Relaxed structures: Cs3Ag3Sb2

In Cs3Ag3Sb2, every Cs atom was replaced by Na, K or Rb. Each began in the structure of Cs3Ag3Sb2, and the atoms and the lattice relaxed within its symmetry.

Cs3Ag3Sb2 (R-3m), relaxed in r2SCAN+SOC (our DFT code):
{"group": "R-3m", "cell": {"a": 6.708, "c": 23.224}, "sites": [["Ag", "9d", 0, 0.5, 0.5], ["Cs", "3a", 0, 0, 0], ["Cs", "6c", 0, 0, 0.4136], ["Sb", "6c", 0, 0, 0.248]]}

Cs3Ag3Sb2 (R-3m), relaxed in OFR2 (VASP):
{"group": "R-3m", "cell": {"a": 6.593, "c": 22.946}, "sites": [["Ag", "9d", 0, 0.5, 0.5], ["Cs", "3a", 0, 0, 0], ["Cs", "6c", 0, 0, 0.4134], ["Sb", "6c", 0, 0, 0.2492]]}

Na3Ag3Sb2 (R-3m), relaxed in r2SCAN+SOC (our DFT code):
{"group": "R-3m", "cell": {"a": 5.698, "c": 22.042}, "sites": [["Ag", "9d", 0, 0.5, 0.5], ["Na", "3a", 0, 0, 0], ["Na", "6c", 0, 0, 0.4128], ["Sb", "6c", 0, 0, 0.266]]}

Na3Ag3Sb2 (R-3m), relaxed in LDA (CP2K):
{"group": "R-3m", "cell": {"a": 5.578, "c": 21.064}, "sites": [["Ag", "9d", 0, 0.5, 0.5], ["Na", "3a", 0, 0, 0], ["Na", "6c", 0, 0, 0.4204], ["Sb", "6c", 0, 0, 0.2706]]}

K3Ag3Sb2 (R-3m), relaxed in r2SCAN+SOC (our DFT code):
{"group": "R-3m", "cell": {"a": 6.146, "c": 22.785}, "sites": [["Ag", "9d", 0, 0.5, 0.5], ["K", "3a", 0, 0, 0], ["K", "6c", 0, 0, 0.4128], ["Sb", "6c", 0, 0, 0.2573]]}

K3Ag3Sb2 (R-3m), relaxed in OFR2 (VASP):
{"group": "R-3m", "cell": {"a": 6.061, "c": 22.5}, "sites": [["Ag", "9d", 0, 0.5, 0.5], ["K", "3a", 0, 0, 0], ["K", "6c", 0, 0, 0.413], ["Sb", "6c", 0, 0, 0.2583]]}

K3Ag3Sb2 (R-3m), relaxed in LDA (CP2K):
{"group": "R-3m", "cell": {"a": 5.957, "c": 22.063}, "sites": [["Ag", "9d", 0, 0.5, 0.5], ["K", "3a", 0, 0, 0], ["K", "6c", 0, 0, 0.4154], ["Sb", "6c", 0, 0, 0.2608]]}

Rb3Ag3Sb2 (R-3m), relaxed in r2SCAN+SOC (our DFT code):
{"group": "R-3m", "cell": {"a": 6.394, "c": 23.011}, "sites": [["Ag", "9d", 0, 0.5, 0.5], ["Rb", "3a", 0, 0, 0], ["Rb", "6c", 0, 0, 0.4134], ["Sb", "6c", 0, 0, 0.2532]]}

Rb3Ag3Sb2 (R-3m), relaxed in OFR2 (VASP):
{"group": "R-3m", "cell": {"a": 6.301, "c": 22.753}, "sites": [["Ag", "9d", 0, 0.5, 0.5], ["Rb", "3a", 0, 0, 0], ["Rb", "6c", 0, 0, 0.4133], ["Sb", "6c", 0, 0, 0.2541]]}

Rb3Ag3Sb2 (R-3m), relaxed in LDA (CP2K):
{"group": "R-3m", "cell": {"a": 6.181, "c": 22.367}, "sites": [["Ag", "9d", 0, 0.5, 0.5], ["Rb", "3a", 0, 0, 0], ["Rb", "6c", 0, 0, 0.4152], ["Sb", "6c", 0, 0, 0.2565]]}

Rb3Ag3Sb2 (R-3m), held on the lattice of Cs3Ag3Sb2, relaxed in r2SCAN (our DFT code):
{"group": "R-3m", "cell": {"a": 6.711, "c": 23.226}, "sites": [["Ag", "9d", 0, 0.5, 0.5], ["Rb", "3a", 0, 0, 0], ["Rb", "6c", 0, 0, 0.4133], ["Sb", "6c", 0, 0, 0.2491]]}

Rb3Ag3Sb2 (R-3m), held on the lattice of Cs3Ag3Sb2, relaxed in PBEsol (our DFT code):
{"group": "R-3m", "cell": {"a": 6.564, "c": 22.904}, "sites": [["Ag", "9d", 0, 0.5, 0.5], ["Rb", "3a", 0, 0, 0], ["Rb", "6c", 0, 0, 0.4137], ["Sb", "6c", 0, 0, 0.2504]]}

Rb3Ag3Sb2 (R-3m), held on the lattice of Cs3Ag3Sb2, relaxed in r2SCAN+SOC (our DFT code):
{"group": "R-3m", "cell": {"a": 6.707, "c": 23.223}, "sites": [["Ag", "9d", 0, 0.5, 0.5], ["Rb", "3a", 0, 0, 0], ["Rb", "6c", 0, 0, 0.4133], ["Sb", "6c", 0, 0, 0.2491]]}

Rb3Ag3Sb2 (R-3m), held on the lattice of Cs3Ag3Sb2, relaxed in OFR2 (VASP):
{"group": "R-3m", "cell": {"a": 6.593, "c": 22.946}, "sites": [["Ag", "9d", 0, 0.5, 0.5], ["Rb", "3a", 0, 0, 0], ["Rb", "6c", 0, 0, 0.4133], ["Sb", "6c", 0, 0, 0.2502]]}

Rb3Ag3Sb2 (R-3m), held on the lattice of Cs3Ag3Sb2, relaxed in LDA (CP2K):
{"group": "R-3m", "cell": {"a": 6.469, "c": 22.627}, "sites": [["Ag", "9d", 0, 0.5, 0.5], ["Rb", "3a", 0, 0, 0], ["Rb", "6c", 0, 0, 0.415], ["Sb", "6c", 0, 0, 0.2524]]}
